Relaxed structures: F-43m ZnSe(110) on C2/m As2Te3(201)

7 cells of ZnSe(110) on 3 of As2Te3(201), with [1-14] along [010]; the film is strained by +2.3% and −3.6% in the plane and +0.0% along its normal. The learned potential PET-MAD placed the film on the substrate, for up to three pairs of terminations. DFT then relaxed up to 6 Å on each side of the interface, with the rest of the substrate held and the rest of the film rigid, and the same atoms of each slab alone.

The strained slab of F-43m ZnSe(110) alone (70 Se and 70 Zn atoms), relaxed in r2SCAN+rVV10:
140
Lattice="-12.0649 0 0 -2.0108 -12.8839 0 0 0 32" pbc="T T F"
Se -3.747 -11.258 6.861
Se -10.356 -9.42 6.859
Se -4.896 -7.58 6.86
Se -11.503 -5.738 6.861
Se -6.047 -3.898 6.86
Se -0.587 -2.055 6.861
Se -7.195 -0.215 6.86
Zn -2.047 -12.746 7.519
Zn -8.655 -10.906 7.52
Zn -3.195 -9.066 7.519
Zn -9.804 -7.226 7.521
Zn -4.347 -5.386 7.521
Zn -10.953 -3.545 7.521
Zn -5.496 -1.705 7.521
Zn -4.945 -11.675 8.928
Zn -11.552 -9.833 8.928
Zn -6.095 -7.992 8.928
Zn -12.701 -6.152 8.929
Zn -7.243 -4.311 8.928
Zn -1.785 -2.471 8.928
Zn -8.392 -0.63 8.928
Se -12.392 -12.13 9.044
Se -6.932 -10.29 9.045
Se -1.476 -8.449 9.044
Se -8.083 -6.607 9.045
Se -2.624 -4.768 9.046
Se -9.232 -2.927 9.045
Se -3.774 -1.087 9.046
Zn -13.732 -12.608 11.04
Se -3.653 -11.22 10.991
Zn -8.274 -10.768 11.039
Se -10.259 -9.38 10.991
Zn -2.816 -8.928 11.04
Se -4.802 -7.54 10.991
Zn -9.423 -7.087 11.04
Se -11.409 -5.698 10.992
Zn -3.965 -5.247 11.04
Se -5.951 -3.858 10.992
Zn -10.572 -3.406 11.04
Se -0.493 -2.017 10.991
Zn -5.114 -1.566 11.04
Se -7.1 -0.177 10.991
Se -12.392 -12.135 13.006
Zn -4.957 -11.685 13.006
Se -6.934 -10.294 13.006
Zn -11.564 -9.844 13.006
Se -1.476 -8.453 13.006
Zn -6.106 -8.004 13.006
Se -8.083 -6.613 13.006
Zn -12.713 -6.163 13.006
Se -2.625 -4.772 13.006
Zn -7.255 -4.322 13.006
Se -9.232 -2.932 13.006
Zn -1.797 -2.482 13.006
Se -3.774 -1.091 13.006
Zn -8.404 -0.641 13.006
Zn -13.719 -12.605 15.002
Se -3.631 -11.214 15.002
Zn -8.261 -10.764 15.002
Se -10.238 -9.374 15.002
Zn -2.803 -8.924 15.002
Se -4.78 -7.533 15.002
Zn -9.41 -7.083 15.002
Se -11.387 -5.693 15.002
Zn -3.952 -5.243 15.002
Se -5.929 -3.852 15.002
Zn -10.559 -3.402 15.002
Se -0.471 -2.011 15.002
Zn -5.101 -1.562 15.002
Se -7.078 -0.171 15.002
Se -12.392 -12.135 16.999
Zn -4.957 -11.685 16.999
Se -6.934 -10.294 16.999
Zn -11.564 -9.844 16.999
Se -1.476 -8.453 16.999
Zn -6.106 -8.004 16.999
Se -8.083 -6.613 16.999
Zn -12.713 -6.163 16.999
Se -2.625 -4.772 16.999
Zn -7.255 -4.322 16.999
Se -9.232 -2.932 16.999
Zn -1.797 -2.482 16.999
Se -3.774 -1.091 16.999
Zn -8.404 -0.641 16.999
Zn -13.719 -12.605 18.995
Se -3.631 -11.214 18.995
Zn -8.261 -10.764 18.995
Se -10.238 -9.374 18.995
Zn -2.803 -8.924 18.995
Se -4.78 -7.533 18.995
Zn -9.41 -7.083 18.995
Se -11.387 -5.693 18.995
Zn -3.952 -5.243 18.995
Se -5.929 -3.852 18.995
Zn -10.559 -3.402 18.995
Se -0.471 -2.011 18.995
Zn -5.101 -1.562 18.995
Se -7.078 -0.171 18.995
Se -12.411 -12.139 21.009
Zn -4.966 -11.687 20.961
Se -6.953 -10.299 21.009
Zn -11.573 -9.846 20.961
Se -1.495 -8.458 21.009
Zn -6.115 -8.006 20.961
Se -8.102 -6.617 21.009
Zn -12.723 -6.165 20.961
Se -2.644 -4.777 21.009
Zn -7.264 -4.324 20.961
Se -9.251 -2.936 21.009
Zn -1.807 -2.484 20.961
Se -3.793 -1.096 21.009
Zn -8.414 -0.643 20.961
Se -3.625 -11.208 22.956
Se -10.232 -9.367 22.956
Se -4.774 -7.527 22.956
Se -11.381 -5.686 22.956
Se -5.923 -3.846 22.956
Se -0.465 -2.005 22.956
Se -7.072 -0.164 22.956
Zn -13.701 -12.592 23.073
Zn -8.243 -10.752 23.073
Zn -2.785 -8.911 23.073
Zn -9.392 -7.07 23.073
Zn -3.934 -5.23 23.073
Zn -10.541 -3.389 23.073
Zn -5.083 -1.549 23.073
Zn -5.344 -11.825 24.48
Zn -11.951 -9.985 24.48
Zn -6.493 -8.144 24.48
Zn -1.035 -6.304 24.48
Zn -7.642 -4.463 24.48
Zn -2.184 -2.623 24.48
Zn -8.791 -0.782 24.48
Se -12.503 -12.178 25.141
Se -7.045 -10.338 25.141
Se -1.587 -8.497 25.141
Se -8.194 -6.657 25.141
Se -2.736 -4.816 25.141
Se -9.343 -2.975 25.141
Se -3.885 -1.135 25.141
